Relaxed structures: Fm-3m Ag(110) on Pm-3m BaZrO3(100)

3 cells of Ag(110) on 2 of BaZrO3(100), with [001] along [010]; the film is strained by +2.7% and −3.1% in the plane and −0.3% along its normal. The learned potential PET-MAD placed the film on the substrate, for up to three pairs of terminations. DFT then relaxed up to 6 Å on each side of the interface, with the rest of the substrate held and the rest of the film rigid, and the same atoms of each slab alone.

The interface (Ag24Ba10O30Zr10), relaxed in r2SCAN+rVV10:
74
Lattice="4.1947 0 0 0 8.3894 0 0 0 44.8" pbc="T T F"
O 2.089 2.092 6.994
O 2.089 6.287 6.994
Ba 0.007 0.002 7.144
Ba 0.007 4.197 7.144
Zr 2.098 2.097 9.036
Zr 2.098 6.291 9.036
O 4.193 2.091 9.062
O 2.095 4.192 9.062
O 4.193 6.285 9.062
O 2.095 8.387 9.062
Ba 0 -0.001 11.209
O 2.097 2.096 11.187
Ba 0 4.194 11.209
O 2.097 6.29 11.187
O 2.097 0 13.276
O 0 2.097 13.276
Zr 2.097 2.097 13.276
O 2.097 4.195 13.276
O 0 6.292 13.276
Zr 2.097 6.292 13.276
Ba 0 0 15.373
O 2.097 2.097 15.373
Ba 0 4.195 15.373
O 2.097 6.292 15.373
O 2.097 0 17.471
O 0 2.097 17.471
Zr 2.097 2.097 17.471
O 2.097 4.195 17.471
O 0 6.292 17.471
Zr 2.097 6.292 17.471
Ba 0 0 19.568
O 2.097 2.097 19.568
Ba 0 4.195 19.568
O 2.097 6.292 19.568
O 2.098 4.195 21.632
O 2.098 0.001 21.66
O 0 2.099 21.658
Zr 2.097 2.101 21.652
O 0 6.291 21.658
Zr 2.098 6.29 21.652
Ba 0 0.003 23.784
O 2.097 2.144 23.764
Ba 0 4.197 23.789
O 2.097 6.248 23.765
O 2.098 0.001 25.621
O 0 2.073 25.738
O 0 6.32 25.747
Zr 2.097 2.087 25.787
O 2.098 4.197 25.759
Zr 2.097 6.309 25.788
Ag 4.193 4.295 27.889
Ag 4.194 1.497 28.039
Ag 4.193 7.101 28.022
Ag 2.096 2.91 29.248
Ag 2.096 5.69 29.243
Ag 2.096 0.103 29.254
Ag 4.193 4.301 30.713
Ag 4.193 1.502 30.766
Ag 4.193 7.103 30.76
Ag 2.096 0.108 32.175
Ag 2.096 2.91 32.164
Ag 2.096 5.697 32.161
Ag 4.193 1.507 33.588
Ag 4.193 4.303 33.588
Ag 4.193 7.1 33.588
Ag 2.095 0.11 35.002
Ag 2.095 2.907 35.002
Ag 2.095 5.703 35.002
Ag 4.19 1.504 36.503
Ag 4.19 4.3 36.503
Ag 4.19 7.096 36.503
Ag 2.09 0.104 37.81
Ag 2.09 2.901 37.81
Ag 2.09 5.697 37.81

The strained slab of Fm-3m Ag(110) alone (Ag24), relaxed in r2SCAN+rVV10:
24
Lattice="4.1947 0 0 0 8.3894 0 0 0 23.04" pbc="T T F"
Ag 4.191 1.512 6.568
Ag 4.191 4.308 6.568
Ag 4.191 7.105 6.568
Ag 2.094 0.114 7.872
Ag 2.094 2.91 7.872
Ag 2.094 5.707 7.872
Ag 4.192 1.512 9.36
Ag 4.192 4.309 9.36
Ag 4.192 7.105 9.36
Ag 2.095 0.114 10.777
Ag 2.095 2.91 10.777
Ag 2.095 5.707 10.777
Ag 4.193 1.512 12.241
Ag 4.193 4.308 12.241
Ag 4.193 7.105 12.241
Ag 2.094 0.115 13.654
Ag 2.094 2.912 13.654
Ag 2.094 5.708 13.654
Ag 4.189 1.508 15.156
Ag 4.189 4.305 15.156
Ag 4.189 7.101 15.156
Ag 2.09 0.109 16.462
Ag 2.09 2.906 16.462
Ag 2.09 5.702 16.462

The interface (Ag24Ba10O30Zr10), relaxed in r2SCAN+rVV10:
74
Lattice="4.1947 0 0 0 8.3894 0 0 0 44.8" pbc="T T F"
O 0.002 2.095 6.895
Zr 2.095 2.093 6.923
O 2.101 4.192 6.896
O 0.002 6.289 6.895
Zr 2.095 6.288 6.923
O 2.101 8.387 6.896
Ba 4.193 4.192 8.83
Ba 4.193 8.387 8.83
O 2.1 2.096 8.906
O 2.1 6.29 8.906
O 0.001 2.095 11.016
Zr 2.095 2.096 11.026
O 2.1 4.194 11.018
O 0.001 6.289 11.016
Zr 2.095 6.291 11.026
O 2.1 8.388 11.018
Ba 0 0 13.101
O 2.097 2.097 13.101
Ba 0 4.195 13.101
O 2.097 6.292 13.101
O 2.097 0 15.198
O 0 2.097 15.198
Zr 2.097 2.097 15.198
O 2.097 4.195 15.198
O 0 6.292 15.198
Zr 2.097 6.292 15.198
Ba 0 0 17.296
O 2.097 2.097 17.296
Ba 0 4.195 17.296
O 2.097 6.292 17.296
O 2.097 0 19.393
O 0 2.097 19.393
Zr 2.097 2.097 19.393
O 2.097 4.195 19.393
O 0 6.292 19.393
Zr 2.097 6.292 19.393
O 2.098 2.067 21.486
Ba 0 4.197 21.468
O 2.098 6.319 21.487
Ba 0 8.388 21.467
O 2.098 4.193 23.511
O 0.001 2.08 23.583
Zr 2.098 2.101 23.606
O 0.001 6.306 23.585
Zr 2.098 6.288 23.61
O 2.098 8.388 23.657
Ba 0.001 4.196 25.536
Ba 0.001 0.007 25.576
O 2.098 2.186 25.666
O 2.098 6.187 25.669
Ag 2.099 2.704 27.922
Ag 2.099 5.624 27.926
Ag 2.099 8.356 28.24
Ag 0.002 4.16 29.237
Ag 0.002 1.379 29.357
Ag 0.002 6.941 29.362
Ag 2.099 2.767 30.741
Ag 2.099 5.546 30.744
Ag 2.099 8.351 30.924
Ag 0.002 4.153 32.204
Ag 0.002 1.378 32.251
Ag 0.002 6.93 32.252
Ag 2.1 2.755 33.663
Ag 2.1 5.551 33.663
Ag 2.1 8.348 33.663
Ag 0.001 1.358 35.076
Ag 0.001 4.155 35.076
Ag 0.001 6.951 35.076
Ag 2.096 2.751 36.578
Ag 2.096 5.548 36.578
Ag 2.096 8.344 36.578
Ag 4.191 1.352 37.885
Ag 4.191 4.149 37.885
Ag 4.191 6.945 37.885
